Relaxed structures from a DFT study of an N vacancy near the interface of amorphous Al2O3 on amorphous Si3N4

They can include metastable forms and reference structures, such as a clean host or a free molecule. Learned potentials proposed many of the starting structures, and made any amorphous part.

A periodic cell (Al52N71O78Si54, charge +2, net moment 1 μB), relaxed in r2SCAN:
255
Lattice="11 0 0 0 11 0 0 0 22.616" pbc="T T T"
O 6.441 2.675 0.127
Si 0.819 3.292 0.097
Si 0.844 6.219 0.245
Si 5.818 1.09 0.263
O 0.069 4.763 0.341
N 4.538 4.884 0.269
N 0.003 10.321 0.28
N 10.727 1.983 0.475
O 0.032 7.593 0.508
Al 1.97 9.921 0.555
Si 10.1 8.927 0.682
N 2.287 3.252 0.932
O 8.56 0.644 1.026
Si 3.178 1.768 1.096
Al 8.967 2.413 1.079
N 1.978 0.61 1.176
Si 5.499 3.775 1.172
N 2.193 6.081 1.232
Si 3.148 4.669 1.318
Si 3.299 7.379 1.392
N 6.858 9.219 1.416
Si 0.336 0.643 1.453
N 8.728 6.068 1.625
N 6.106 0.686 1.854
N 2.477 8.78 1.915
Si 7.522 10.762 2.002
N 9.46 9.055 2.223
N 6.389 4.629 2.365
N 4.676 7.046 2.391
N 3.985 1.835 2.607
Si 8.101 4.774 2.64
Si 8.655 7.511 2.606
Si 5.84 8.386 2.556
N 8.828 3.208 2.715
N 3.69 4.515 3.001
N 10.949 0.324 3.089
Si 4.891 0.416 3.087
N 4.795 9.626 3.118
Si 5.091 5.518 3.205
N 7.091 7.503 3.34
Si 3.131 9.34 3.421
Si 9.711 10.167 3.582
N 8.119 10.86 3.631
Si 3.35 2.958 3.75
N 2.799 10.977 3.889
N 1.667 2.536 3.978
N 9.549 7.268 3.993
Si 1.306 0.873 4.076
N 0.366 4.954 4.089
N 8.41 5.039 4.426
Si 8.85 3.178 4.47
N 5.621 0.751 4.564
Si 10.172 5.868 4.661
Si 7.221 6.471 4.726
N 5.683 5.7 4.807
Si 7.232 0.495 4.989
Si 0.703 3.613 4.978
N 2.72 8.817 5.086
N 10.041 9.548 5.156
N 7.664 2.258 5.29
N 4.029 2.833 5.354
N 10.227 2.848 5.502
Si 9.354 8.007 5.548
Si 2.703 10.517 5.59
N 1.148 0.278 5.697
Si 4.894 1.428 5.912
N 7.656 7.53 5.978
N 10.261 6.716 6.189
N 7.214 10.357 6.34
Si 5.184 5.583 6.438
Si 10.864 10.454 6.38
N 1.5 3.77 6.503
Si 2.929 7.865 6.47
N 3.805 0.316 6.606
Si 3.169 3.488 6.697
N 4.62 7.292 6.707
Si 7.168 2.962 6.813
N 9.726 0.553 7.049
N 3.77 5.008 7.062
Si 7.194 8.712 7.087
N 6.049 1.69 7.192
Si 10.03 2.213 7.179
N 6.271 4.437 7.262
N 1.821 6.778 7.255
Si 0.138 6.537 7.576
N 0.425 9.454 7.647
Si 8.354 10.743 7.562
N 8.771 9.056 7.71
N 8.616 2.938 7.815
N 3.171 9.024 7.82
N 3.495 2.564 8.121
Si 0.881 3.954 8.128
Si 3.518 0.868 8.208
Si 4.546 8.047 8.232
Si 2.914 5.882 8.262
N 0.257 2.412 8.461
N 10.691 5.09 8.461
N 6.176 8.469 8.558
Si 1.817 9.683 8.637
Si 10.142 8.894 8.654
N 2.043 0.351 8.816
Si 6.265 1.173 8.836
Si 6.031 4.125 9.041
N 10.597 7.374 8.982
N 7.614 0.106 9.069
N 2.142 4.627 9.077
N 4.767 0.522 9.359
N 3.814 6.933 9.395
Si 8.293 3.306 9.471
N 6.701 2.615 9.582
Si 3.266 3.464 9.595
N 7.5 4.886 9.575
Si 1.183 1.571 9.671
N 4.662 4.354 10.017
Si 10.605 6.03 9.95
N 9.923 9.807 10.028
Si 6.198 8.492 10.295
N 1.607 9.184 10.277
Si 8.394 10.386 10.452
N 2.348 2.473 10.621
Al 3.069 8.158 10.715
N 9.373 3.133 10.791
Si 7.639 5.78 10.92
O 6.292 6.805 10.873
N 4.707 9.15 10.864
Si 4.606 10.895 10.923
N 0.275 0.888 10.966
O 0.764 5.976 11.047
O 9.264 6.033 11.013
Si 0.32 10.104 10.979
Al 4.563 5.85 11.056
N 7.489 9.086 11.212
Si 9.852 1.674 11.565
N 8.67 0.502 11.676
O 3.294 0.132 11.967
O 3.442 6.947 11.972
N 5.718 0.475 12.084
Al 2.661 1.801 12.297
Al 9.286 4.221 12.283
O 7.635 5.029 12.462
O 0.084 9.722 12.498
O 4.971 5.208 12.831
Al 0.978 5.861 12.75
Al 7.372 0.324 12.882
Al 7.298 8.48 12.984
O 4.01 2.797 13.052
O 9.864 2.42 13.175
O 1.985 4.474 13.323
O 10.574 4.817 13.257
Al 4.691 10.292 13.322
Al 5.394 1.807 13.375
Al 4.304 7.295 13.514
O 6.176 7.265 13.544
O 1.43 1.758 13.669
O 1.147 7.256 13.695
Al 9.944 9.729 13.722
O 8.895 8.267 13.797
O 7.121 1.818 13.914
Al 0.579 3.408 13.865
Al 3.671 4.429 13.894
Al 6.501 5.51 13.862
O 6.636 9.876 13.899
O 3.951 8.91 13.954
O 8.764 10.93 14.238
O 4.614 0.623 14.458
Al 8.824 1.76 14.762
O 3.778 6.195 14.797
Al 1.006 0.542 14.943
Al 0.901 8.209 15.039
O 0.21 9.856 14.991
O 6.014 4.303 15.207
O 7.891 5.97 15.166
Al 8.862 7.413 15.389
Al 7.466 10.238 15.536
O 8.791 3.378 15.599
O 3.436 3.68 15.591
O 10.526 1.325 15.654
O 0.563 3.685 15.65
O 2.418 0.079 15.842
O 10.565 7.313 15.969
Al 4.224 0.235 16.119
Al 7.53 4.543 16.244
O 2.196 8.295 16.222
Al 3.16 6.812 16.293
O 8.19 8.79 16.337
O 8.183 0.79 16.426
Al 4.972 3.43 16.453
Al 2.036 3.887 16.611
O 6.026 10.574 16.552
Al 10.156 3.423 16.709
O 4.892 1.718 16.826
O 1.883 5.662 16.836
Al 9.943 0.649 17.211
Al 6.617 1.276 17.236
Al 0.22 6.2 17.162
Al 2.172 9.852 17.224
O 6.851 3.084 17.335
O 9.858 5.059 17.44
O 4.29 6.775 17.643
O 3.855 10.201 17.595
O 0.827 0.291 17.837
O 6.923 5.512 17.761
O 9.834 2.249 18.076
O 1.634 3.028 18.071
O 4.573 4.04 18.093
Al 8.239 8.912 18.202
O 9.591 10.193 18.178
Al 5.963 6.866 18.336
O 6.416 8.55 18.314
Al 5.41 10.047 18.421
O 1.41 9.012 18.599
Al 6.339 4.069 18.777
O 8.922 7.41 18.842
O 6.632 0.482 18.857
O 0.439 6.391 18.923
Al 1.468 1.553 18.995
Al 3.695 6.118 19.227
Al 0.132 10.086 19.162
Al 9.634 5.787 19.278
Al 3.873 3.246 19.582
O 3.133 1.572 19.734
Al 9.346 2.857 19.684
O 7.863 3.792 19.759
O 10.393 4.252 19.843
O 2.823 4.711 19.802
O 5.335 6.112 19.891
Al 1.241 7.716 19.9
O 3.052 7.576 19.967
O 8.086 9.506 20.091
O 4.68 10.068 20.085
O 0.513 0.563 20.235
Al 1.081 4.718 20.237
Al 7.618 0.187 20.282
O 5.533 3.324 20.269
O 10.83 8.769 20.409
O 9.014 1.299 20.637
Al 9.189 8.099 20.591
Al 3.655 0.29 20.917
O 9.278 6.343 21.021
O 1.167 3.169 21.133
Al 4.085 8.627 21.063
O 1.149 6.274 21.238
Al 7.006 3.731 21.37
O 5.919 8.082 21.459
O 2.782 9.838 21.61
Al 10.474 0.722 21.658
O 6.672 0.061 21.808
O 6.932 5.421 21.939
Al 5.376 6.307 21.864
O 8.812 8.685 22.274
Al 7.021 9.172 22.251
N 4.213 1.184 22.418
O 8.637 3.662 22.381
Al 8.67 5.489 22.486
O 3.883 7.514 22.467

A periodic cell (Al52N71O78Si54, charge +2, net moment 1 μB), relaxed in r2SCAN:
255
Lattice="11 0 0 0 11 0 0 0 22.616" pbc="T T T"
Si 0.764 3.276 0.096
Si 5.887 1 0.2
Si 0.807 6.213 0.256
N 0.003 10.305 0.271
O 0.063 4.755 0.372
N 4.492 4.853 0.351
N 10.664 1.971 0.454
O 0.013 7.594 0.508
Al 1.943 9.923 0.554
Si 10.08 8.925 0.675
N 2.259 3.24 0.919
O 8.615 0.536 1.046
Si 3.163 1.747 1.042
Al 8.789 2.37 0.97
N 1.949 0.62 1.165
Si 3.064 4.682 1.312
N 2.142 6.096 1.279
Si 0.288 0.651 1.434
Si 5.423 3.852 1.421
Si 3.267 7.388 1.413
N 6.881 9.14 1.463
N 8.709 6.102 1.621
N 6.136 0.634 1.819
N 2.463 8.799 1.923
Si 7.55 10.703 2.008
N 9.457 9.057 2.228
N 4.625 7.076 2.446
N 4.047 1.886 2.526
N 6.406 4.747 2.457
Si 8.131 4.791 2.635
Si 8.61 7.537 2.61
Si 5.823 8.384 2.599
N 8.765 3.187 2.665
N 3.797 4.457 2.918
Si 4.928 0.425 3.05
N 10.95 0.328 3.082
N 4.794 9.646 3.118
Si 5.101 5.6 3.263
N 7.062 7.497 3.386
Si 3.131 9.37 3.417
Si 9.72 10.167 3.584
N 8.121 10.842 3.644
Si 3.363 2.937 3.738
N 2.821 0.025 3.866
N 1.68 2.554 3.951
N 9.505 7.27 4.001
Si 1.303 0.89 4.052
N 0.384 4.975 4.074
Si 8.842 3.16 4.433
N 8.442 5.026 4.426
N 5.629 0.775 4.541
Si 10.178 5.879 4.649
Si 7.249 6.457 4.754
N 5.692 5.706 4.855
Si 7.235 0.492 4.989
Si 0.706 3.628 4.961
N 2.733 8.854 5.085
N 10.062 9.547 5.153
N 7.671 2.256 5.292
N 4.032 2.839 5.34
N 10.233 2.846 5.467
Si 9.358 8.014 5.56
Si 2.713 10.554 5.575
N 1.155 0.301 5.675
Si 4.908 1.438 5.902
N 7.671 7.513 6.011
N 10.29 6.729 6.172
N 7.21 10.352 6.339
Si 10.877 10.47 6.367
N 1.499 3.78 6.491
Si 5.196 5.598 6.476
Si 2.946 7.894 6.471
N 3.815 0.333 6.598
Si 3.168 3.497 6.691
N 4.631 7.308 6.72
Si 7.178 2.969 6.815
N 9.728 0.562 7.028
N 3.773 5.015 7.059
Si 7.199 8.707 7.099
N 6.057 1.694 7.186
Si 10.034 2.223 7.158
N 1.843 6.792 7.234
N 6.277 4.44 7.282
Si 0.163 6.548 7.561
N 0.442 9.485 7.64
Si 8.362 10.745 7.55
N 8.789 9.059 7.697
N 8.626 2.946 7.813
N 3.186 9.042 7.827
N 3.499 2.575 8.113
Si 0.874 3.97 8.122
Si 3.527 0.88 8.204
Si 4.551 8.06 8.246
Si 2.919 5.894 8.257
N 0.258 2.422 8.447
N 10.685 5.11 8.45
N 6.186 8.47 8.57
Si 10.163 8.906 8.642
Si 1.829 9.698 8.639
N 2.052 0.366 8.81
Si 6.273 1.168 8.831
N 10.662 7.401 8.96
N 7.623 0.1 9.058
Si 6.04 4.119 9.059
N 2.141 4.638 9.066
N 4.773 0.523 9.353
N 3.816 6.936 9.396
Si 8.301 3.308 9.475
N 6.712 2.606 9.58
Si 3.262 3.474 9.589
N 7.505 4.876 9.596
Si 1.184 1.582 9.66
Si 10.589 6.065 9.941
N 4.663 4.353 10.02
N 9.926 9.797 10.028
Si 6.2 8.486 10.306
N 1.617 9.196 10.279
Si 8.395 10.376 10.445
N 2.342 2.485 10.614
Al 3.07 8.155 10.721
N 9.37 3.133 10.803
N 0.273 0.889 10.949
Si 7.668 5.795 10.924
O 6.297 6.801 10.882
N 4.706 9.149 10.863
Si 4.604 10.895 10.919
O 0.744 5.967 11.041
O 9.238 6.194 10.954
Si 0.323 10.105 10.977
Al 4.577 5.846 11.064
N 7.485 9.091 11.219
Si 9.85 1.658 11.549
N 8.665 0.495 11.665
O 3.289 0.138 11.953
O 3.452 6.941 11.974
N 5.714 0.473 12.081
Al 2.657 1.803 12.288
Al 9.245 4.091 12.382
O 7.669 5.03 12.467
O 0.086 9.747 12.502
Al 0.948 5.849 12.741
O 4.983 5.196 12.836
Al 7.369 0.316 12.875
Al 7.301 8.47 12.985
O 4.003 2.793 13.053
O 9.829 2.398 13.179
O 1.983 4.481 13.327
O 10.561 4.785 13.253
Al 4.7 10.283 13.321
Al 5.388 1.801 13.375
Al 4.308 7.289 13.517
O 6.18 7.256 13.551
O 1.418 1.755 13.66
O 1.114 7.249 13.68
Al 9.941 9.714 13.723
O 8.896 8.251 13.795
O 7.118 1.812 13.906
Al 0.601 3.41 13.879
Al 3.672 4.427 13.899
Al 6.509 5.501 13.87
O 3.949 8.905 13.945
O 6.628 9.867 13.894
O 8.754 10.914 14.233
O 4.615 0.614 14.457
Al 8.807 1.733 14.78
O 3.773 6.187 14.795
Al 1 0.526 14.933
Al 0.889 8.19 15.038
O 0.202 9.839 14.993
O 6.01 4.29 15.214
O 7.888 5.95 15.177
Al 8.858 7.396 15.388
Al 7.454 10.223 15.535
O 10.519 1.308 15.648
O 8.781 3.36 15.602
O 3.432 3.671 15.593
O 0.562 3.668 15.66
O 2.413 0.063 15.826
O 10.559 7.294 15.972
Al 4.216 0.22 16.116
O 2.192 8.281 16.207
Al 7.521 4.526 16.263
Al 3.15 6.798 16.292
O 8.176 8.773 16.323
O 8.17 0.776 16.425
Al 4.968 3.412 16.462
Al 2.037 3.873 16.623
O 6.019 10.557 16.555
Al 10.15 3.402 16.713
O 4.881 1.699 16.83
O 1.873 5.649 16.84
Al 9.944 0.629 17.206
Al 0.206 6.183 17.173
Al 2.162 9.835 17.214
Al 6.605 1.255 17.255
O 6.83 3.067 17.348
O 9.847 5.037 17.436
O 4.273 6.758 17.645
O 3.846 10.18 17.584
O 0.839 0.268 17.828
O 6.911 5.488 17.782
O 9.829 2.224 18.076
O 1.633 3.006 18.076
O 4.548 4.023 18.096
O 9.614 10.156 18.133
Al 8.243 8.887 18.185
Al 5.945 6.843 18.344
O 6.408 8.52 18.303
Al 5.4 10.015 18.415
O 1.403 8.976 18.584
Al 6.313 4.047 18.807
O 8.941 7.381 18.803
O 6.613 0.453 18.875
O 0.436 6.347 18.938
Al 1.467 1.527 18.993
Al 0.131 10.059 19.146
Al 3.669 6.095 19.22
Al 9.603 5.757 19.272
Al 3.845 3.234 19.59
O 3.124 1.551 19.741
Al 9.317 2.821 19.69
O 7.829 3.74 19.772
O 10.359 4.227 19.841
O 2.793 4.697 19.81
O 5.302 6.086 19.895
Al 1.228 7.691 19.899
O 3.034 7.549 19.981
O 8.115 9.468 20.019
O 4.653 10.021 20.07
O 0.517 0.531 20.225
Al 1.046 4.707 20.235
Al 7.597 0.122 20.307
O 5.479 3.345 20.3
O 10.829 8.749 20.405
O 9.01 1.238 20.623
Al 9.184 8.089 20.565
Al 3.67 0.27 20.914
O 9.227 6.341 21.005
O 1.134 3.159 21.135
Al 4.073 8.594 21.074
O 1.128 6.256 21.255
Al 6.992 3.656 21.406
O 5.891 8.009 21.481
Al 10.466 0.697 21.639
O 2.801 9.828 21.637
O 6.63 10.813 21.797
Al 5.33 6.242 21.864
O 6.87 5.367 21.965
O 8.796 8.673 22.26
Al 6.992 9.072 22.298
N 4.254 1.19 22.406
O 6.877 2.225 22.422
O 8.669 3.744 22.377
Al 8.609 5.516 22.478
O 3.849 7.471 22.485

A periodic cell (Al52N71O78Si54, net moment 1 μB), relaxed in r2SCAN:
255
Lattice="11 0 0 0 11 0 0 0 22.616" pbc="T T T"
Si 5.457 0.205 0.16
O 0.106 4.698 0.217
Si 0.865 6.177 0.155
N 4.496 4.943 0.256
N 10.809 1.917 0.413
N 0.128 10.229 0.427
O 0.033 7.519 0.514
Si 5.993 4.261 0.654
Si 10.149 8.873 0.702
Al 2.021 9.866 0.696
N 2.329 3.228 0.764
Si 3.215 1.752 1.033
O 8.626 0.613 1.062
Al 9.055 2.349 1.091
N 2.185 6.042 1.195
N 2.035 0.587 1.279
Si 3.159 4.641 1.27
N 6.905 9.154 1.348
Si 3.304 7.325 1.425
Si 0.385 0.624 1.5
N 6.08 0.63 1.705
N 8.819 6.017 1.666
Si 7.519 10.741 1.932
N 2.485 8.699 2.017
N 9.5 8.999 2.242
N 6.44 4.632 2.3
N 4.698 7.01 2.408
N 4.054 1.884 2.525
Si 5.871 8.354 2.512
Si 8.153 4.727 2.647
Si 8.69 7.472 2.612
N 8.894 3.163 2.734
Si 4.931 0.437 3.018
N 3.685 4.49 2.958
N 10.95 0.326 3.124
Si 5.119 5.444 3.145
N 4.849 9.618 3.098
N 7.116 7.484 3.323
Si 3.199 9.32 3.445
Si 9.707 10.143 3.563
N 8.103 10.823 3.59
Si 3.38 2.947 3.7
N 2.851 10.972 3.895
N 1.692 2.521 3.964
N 9.539 7.232 4.028
Si 1.342 0.855 4.065
N 0.391 4.945 4.131
N 8.432 4.992 4.441
N 5.641 0.759 4.52
Si 8.884 3.137 4.477
Si 10.177 5.84 4.687
Si 7.232 6.438 4.697
N 5.703 5.637 4.774
Si 7.242 0.46 4.953
Si 0.729 3.586 4.984
N 2.764 8.812 5.1
N 10.038 9.533 5.146
N 7.699 2.212 5.297
N 4.035 2.805 5.334
N 10.256 2.817 5.518
Si 9.35 7.989 5.567
Si 2.733 10.508 5.588
N 1.176 0.262 5.69
Si 4.912 1.409 5.884
N 7.645 7.49 5.971
N 10.263 6.701 6.213
N 7.221 10.327 6.318
Si 5.207 5.54 6.407
Si 10.884 10.436 6.353
N 1.514 3.734 6.519
Si 2.957 7.841 6.465
N 3.837 0.294 6.607
Si 3.184 3.454 6.689
N 4.642 7.256 6.696
Si 7.191 2.923 6.812
N 9.746 0.522 7.049
N 3.796 4.97 7.05
Si 7.192 8.678 7.068
N 6.058 1.659 7.181
Si 10.049 2.182 7.186
N 1.852 6.742 7.232
N 6.293 4.401 7.257
Si 8.367 10.709 7.537
Si 0.172 6.515 7.576
N 0.45 9.436 7.618
N 8.788 9.013 7.668
N 8.633 2.898 7.829
N 3.194 8.993 7.824
N 3.507 2.537 8.123
Si 0.887 3.934 8.142
Si 3.539 0.843 8.209
Si 2.941 5.847 8.246
Si 4.565 8.009 8.224
N 0.266 2.389 8.483
N 10.7 5.079 8.472
N 6.191 8.44 8.549
Si 10.163 8.871 8.617
Si 1.833 9.658 8.625
N 2.058 0.328 8.813
Si 6.271 1.134 8.824
N 7.619 0.062 9.043
Si 6.048 4.087 9.037
N 10.681 7.378 8.973
N 2.159 4.606 9.078
N 4.777 0.493 9.37
N 3.831 6.897 9.382
Si 8.301 3.266 9.486
N 6.71 2.57 9.577
Si 3.274 3.435 9.598
N 7.516 4.838 9.582
Si 1.197 1.539 9.684
N 4.676 4.32 10.008
Si 10.59 6.044 9.956
N 9.924 9.803 9.974
Si 6.199 8.458 10.288
N 1.615 9.156 10.263
Si 8.392 10.348 10.432
N 2.35 2.451 10.634
Al 3.079 8.13 10.697
N 9.362 3.094 10.826
O 6.298 6.767 10.849
N 4.709 9.122 10.847
Si 7.671 5.766 10.905
O 9.223 6.21 10.934
Si 4.593 10.867 10.942
N 0.284 0.843 10.98
Si 0.309 10.051 10.959
Al 4.575 5.814 11.052
O 0.728 5.924 11.07
N 7.483 9.065 11.198
Si 9.852 1.617 11.567
N 8.657 0.458 11.665
O 3.264 0.11 11.941
O 3.442 6.918 11.949
N 5.685 0.46 12.119
Al 2.647 1.766 12.322
Al 9.225 4.025 12.429
O 7.662 4.993 12.44
O 10.995 9.595 12.433
O 4.964 5.171 12.803
Al 0.938 5.811 12.773
Al 7.36 0.323 12.889
Al 7.295 8.472 12.976
O 3.983 2.779 13.085
O 9.829 2.346 13.193
O 10.553 4.738 13.272
Al 5.355 1.782 13.433
O 1.977 4.449 13.363
Al 4.725 10.263 13.384
O 6.157 7.25 13.489
Al 4.295 7.277 13.487
O 1.423 1.709 13.718
O 1.138 7.21 13.706
Al 9.93 9.723 13.719
Al 6.487 5.492 13.824
O 8.874 8.264 13.797
O 7.093 1.8 13.922
Al 0.604 3.37 13.921
Al 3.677 4.409 13.944
O 3.923 8.884 13.931
O 6.611 9.863 13.889
O 8.74 10.914 14.247
O 4.488 0.609 14.483
O 3.804 6.173 14.776
Al 8.799 1.718 14.851
O 0.257 9.861 14.909
Al 0.866 8.194 15.03
Al 0.982 0.539 15.058
O 5.947 4.266 15.149
O 7.865 5.949 15.077
Al 8.81 7.405 15.391
O 8.749 3.412 15.538
Al 7.459 10.256 15.56
O 10.486 1.265 15.724
O 0.528 3.57 15.695
O 3.384 3.682 15.666
O 10.515 7.374 15.962
O 2.33 0.129 16.101
Al 4.245 0.257 16.194
Al 7.454 4.555 16.197
Al 3.09 6.765 16.24
O 2.182 8.278 16.196
O 8.099 8.756 16.32
O 8.152 0.854 16.43
Al 4.946 3.456 16.525
O 6.021 10.683 16.453
O 1.741 5.688 16.6
Al 10.067 3.534 16.716
Al 1.958 3.936 16.676
O 4.859 1.75 16.908
Al 0.155 6.287 17.207
Al 6.607 1.31 17.3
Al 2.321 9.714 17.258
Al 9.883 0.78 17.361
O 6.783 3.187 17.373
O 9.797 5.157 17.397
O 6.782 5.663 17.532
O 4.147 6.817 17.636
O 3.976 10.083 17.565
O 9.534 2.441 18.034
O 9.575 10.15 18.045
O 4.52 4.152 18.11
Al 5.847 6.962 18.198
Al 8.225 8.909 18.212
O 0.475 0.778 18.309
O 1.429 3.426 18.285
O 6.369 8.593 18.289
O 1.368 9.253 18.618
Al 5.42 10.088 18.592
O 6.726 0.365 18.837
Al 6.279 4.361 18.809
O 0.796 6.421 18.832
O 9.002 7.394 18.795
Al 9.19 5.706 19.349
Al 3.678 6.17 19.272
Al 10.995 10.27 19.275
Al 1.415 1.917 19.366
O 3.202 1.763 19.621
Al 9.091 3.123 19.591
Al 3.976 3.332 19.644
O 7.895 4.464 19.566
O 10.312 4.386 19.832
O 5.402 6.072 19.776
Al 1.07 4.795 19.924
Al 1.311 7.805 19.884
O 2.918 4.764 19.966
O 3.129 7.671 20.003
O 8.049 9.38 20.051
O 4.492 10.191 20.114
O 5.655 3.34 20.206
Al 7.903 0.22 20.281
O 9.767 0.262 20.423
O 10.883 8.769 20.409
O 8.034 2.036 20.499
O 1.331 0.521 20.645
Al 9.254 8.114 20.575
Al 3.228 0.33 20.861
O 1.08 3.119 20.907
O 9.127 6.391 21.076
O 1.141 6.294 21.169
Al 4.114 8.747 21.174
O 5.9 8.077 21.354
Al 6.969 3.117 21.451
Al 10.9 0.5 21.688
O 6.794 10.911 21.738
O 2.742 9.732 21.753
Al 5.307 6.397 21.852
Al 7.093 9.111 22.131
N 4.16 1.204 22.296
O 6.826 5.536 22.296
O 8.892 8.72 22.262
Si 0.849 3.248 22.548
O 8.566 3.638 22.493
Al 8.63 5.472 22.519
O 3.934 7.531 22.524
